Relaxed crystal structures

AlSb (F-43m), relaxed in r2SCANh:
{"group": "F-43m", "cell": {"a": 6.166}, "sites": [["Al", "4a", 0, 0, 0], ["Sb", "4c", 0.25, 0.25, 0.25]]}
